Relaxed structures: Li2Mg3As2Se

In Li2Mg3As2Se, every Se atom was replaced by S or Te. Each began in the structure of Li2Mg3As2Se, and the atoms and the lattice relaxed within its symmetry.

Li2Mg3As2Se (P4/mmm), relaxed in PBE (VASP):
{"group": "P4/mmm", "cell": {"a": 3.904, "c": 9.95}, "sites": [["As", "2g", 0, 0, 0.1926], ["Li", "2f", 0, 0.5, 0], ["Mg", "1b", 0, 0, 0.5], ["Mg", "2h", 0.5, 0.5, 0.2403], ["Se", "1d", 0.5, 0.5, 0.5]]}

Li2Mg3As2Te (P4/mmm), held on the lattice of Li2Mg3As2Se, relaxed in PBE (VASP):
{"group": "P4/mmm", "cell": {"a": 3.904, "c": 9.95}, "sites": [["As", "2g", 0, 0, 0.1886], ["Li", "2f", 0, 0.5, 0], ["Mg", "1b", 0, 0, 0.5], ["Mg", "2h", 0.5, 0.5, 0.2246], ["Te", "1d", 0.5, 0.5, 0.5]]}
